Relaxed surfaces of ZnSbNi (F-43m)

Miller indices refer to the conventional cell with roughly a = 5.8 Å. A slab's termination, or an adsorbate's site, needn't be the most stable one. Unless it was free, the lattice is the bulk crystal's, which may come from another functional.

A (111) slab (3 Ni, 3 Sb and 3 Zn atoms), relaxed in r2SCAN with the first 3 atoms held:
9
Lattice="4.1589 0 0 -2.0795 3.6017 0 0 0 22.7694" pbc="T T F"
Sb 2.079 1.201 10.536
Ni 0 0 11.385
Zn 0 2.401 12.234
Sb 0 2.401 7.182
Ni 2.079 1.201 8
Zn 0 0 8.752
Sb 0 0 14.002
Ni 0 2.401 14.724
Zn 2.079 1.201 15.372

A (111) slab (3 Ni, 3 Sb and 3 Zn atoms), relaxed in r2SCAN with the first 5 atoms held:
9
Lattice="4.1589 0 0 -2.0795 3.6017 0 0 0 22.7694" pbc="T T F"
Sb 0 2.401 5.932
Ni 2.079 1.201 6.75
Zn 0 0 7.502
Sb 2.079 1.201 9.286
Ni 0 0 10.135
Zn 0 2.401 10.851
Sb 0 0 12.717
Ni 0 2.401 13.389
Zn 2.079 1.201 14.033

A (111) slab with C added as an adsorbate (1 C, 9 Ni, 9 Sb and 9 Zn atoms), relaxed in r2SCAN with the first 15 atoms held:
28
Lattice="0 7.2035 0 -6.2384 3.6017 0 0 0 22.7694" pbc="T T F"
Sb -4.159 2.401 5.932
Sb 0 2.401 5.932
Sb -2.079 6.003 5.932
Ni -2.079 1.201 6.75
Ni -4.159 4.802 6.75
Ni 0 4.802 6.75
Zn 0 0 7.502
Zn -2.079 3.602 7.502
Zn -4.159 7.203 7.502
Sb -2.079 1.201 9.286
Sb -4.159 4.802 9.286
Sb 0 4.802 9.286
Ni 0 0 10.135
Ni -2.079 3.602 10.135
Ni -4.159 7.203 10.135
Zn -2.142 5.967 10.923
Zn -4.129 2.389 10.967
Zn -6.233 6.035 10.967
Sb -0.057 7.171 12.533
Sb -1.984 3.571 12.757
Sb -4.138 7.302 12.757
Ni -1.985 6.058 13.466
Ni -4.242 2.734 13.707
Ni -5.991 5.764 13.707
Zn -0.004 4.842 14.233
Zn -2.047 8.381 14.233
C -5.021 4.305 14.272
Zn -3.424 5.227 15.037

A (111) slab with C added as an adsorbate (1 C, 9 Ni, 9 Sb and 9 Zn atoms), relaxed in r2SCAN with the first 15 atoms held:
28
Lattice="0 7.2035 0 -6.2384 3.6017 0 0 0 22.7694" pbc="T T F"
Zn -2.079 1.201 6.147
Zn -4.159 4.802 6.147
Zn 0 4.802 6.147
Ni -4.159 2.401 6.795
Ni 0 2.401 6.795
Ni -2.079 6.003 6.795
Sb 0 0 7.517
Sb -2.079 3.602 7.517
Sb -4.159 7.203 7.517
Zn -4.159 2.401 9.286
Zn 0 2.401 9.286
Zn -2.079 6.003 9.286
Ni 0 0 10.135
Ni -2.079 3.602 10.135
Ni -4.159 7.203 10.135
Sb -2.067 1.22 10.921
Sb -4.164 4.814 10.946
Sb -0.001 4.775 10.962
Zn -6.209 10.616 12.639
Zn -4.052 7.297 12.746
Zn -2.125 3.686 12.789
Ni -1.854 1.258 13.465
Ni -4.451 4.939 13.517
Ni -6.207 8.389 13.513
C -0.079 1.507 13.753
Sb -4.056 2.395 14.373
Sb -2.136 5.962 14.418
Sb -5.739 6.549 15.161

A (111) slab (9 Ni, 9 Sb and 9 Zn atoms), relaxed in r2SCAN with the first 15 atoms held:
27
Lattice="0 7.2035 0 -6.2384 3.6017 0 0 0 22.7694" pbc="T T F"
Zn -2.079 1.201 6.147
Zn -4.159 4.802 6.147
Zn 0 4.802 6.147
Ni -4.159 2.401 6.795
Ni 0 2.401 6.795
Ni -2.079 6.003 6.795
Sb 0 0 7.517
Sb -2.079 3.602 7.517
Sb -4.159 7.203 7.517
Zn -4.159 2.401 9.286
Zn 0 2.401 9.286
Zn -2.079 6.003 9.286
Ni 0 0 10.135
Ni -2.079 3.602 10.135
Ni -4.159 7.203 10.135
Sb -2.078 1.202 10.93
Sb -4.158 4.803 10.93
Sb -6.237 8.405 10.93
Zn -6.228 3.613 12.732
Zn -2.069 3.613 12.731
Zn -4.149 7.214 12.732
Ni -2.069 1.213 13.478
Ni -4.148 4.814 13.478
Ni -6.228 8.416 13.478
Sb -4.148 2.413 14.27
Sb -6.228 6.014 14.27
Sb -2.069 6.014 14.27

A (111) slab with CH3 added as an adsorbate (1 C, 3 H, 9 Ni, 9 Sb and 9 Zn atoms), relaxed in r2SCAN with the first 15 atoms held:
31
Lattice="0 7.2035 0 -6.2384 3.6017 0 0 0 22.7694" pbc="T T F"
Sb -4.159 2.401 5.932
Sb 0 2.401 5.932
Sb -2.079 6.003 5.932
Ni -2.079 1.201 6.75
Ni -4.159 4.802 6.75
Ni 0 4.802 6.75
Zn 0 0 7.502
Zn -2.079 3.602 7.502
Zn -4.159 7.203 7.502
Sb -2.079 1.201 9.286
Sb -4.159 4.802 9.286
Sb 0 4.802 9.286
Ni 0 0 10.135
Ni -2.079 3.602 10.135
Ni -4.159 7.203 10.135
Zn -0.01 2.407 10.807
Zn -2.069 6.008 10.806
Zn -4.158 9.593 10.807
Sb -6.158 3.646 12.704
Sb -2.15 3.647 12.702
Sb -4.154 7.118 12.703
Ni -0.047 2.433 13.3
Ni -2.02 6.036 13.299
Ni -4.154 9.545 13.3
Zn -2.074 1.203 13.879
Zn -6.233 8.405 13.882
Zn -4.158 4.805 14.368
C -4.126 4.804 16.336
H -3.326 4.155 16.695
H -5.077 4.441 16.729
H -3.953 5.814 16.709

A (111) slab with CH3 added as an adsorbate (1 C, 3 H, 9 Ni, 9 Sb and 9 Zn atoms), relaxed in r2SCAN with the first 15 atoms held:
31
Lattice="0 7.2035 0 -6.2384 3.6017 0 0 0 22.7694" pbc="T T F"
Zn -2.079 1.201 6.147
Zn -4.159 4.802 6.147
Zn 0 4.802 6.147
Ni -4.159 2.401 6.795
Ni 0 2.401 6.795
Ni -2.079 6.003 6.795
Sb 0 0 7.517
Sb -2.079 3.602 7.517
Sb -4.159 7.203 7.517
Zn -4.159 2.401 9.286
Zn 0 2.401 9.286
Zn -2.079 6.003 9.286
Ni 0 0 10.135
Ni -2.079 3.602 10.135
Ni -4.159 7.203 10.135
Sb -2.074 1.204 10.919
Sb -4.164 4.805 10.919
Sb 0 4.796 10.919
Zn -2.086 3.606 12.737
Zn -4.152 7.208 12.737
Zn 0 7.196 12.737
Ni -4.139 4.791 13.462
Ni 0 4.825 13.462
Ni -2.099 8.393 13.462
Sb -4.159 2.401 14.292
Sb 0 2.401 14.257
Sb -2.079 6.003 14.292
C 0 2.401 16.424
H -0.902 2.906 16.766
H -6.225 4.969 16.766
H -5.35 6.532 16.766
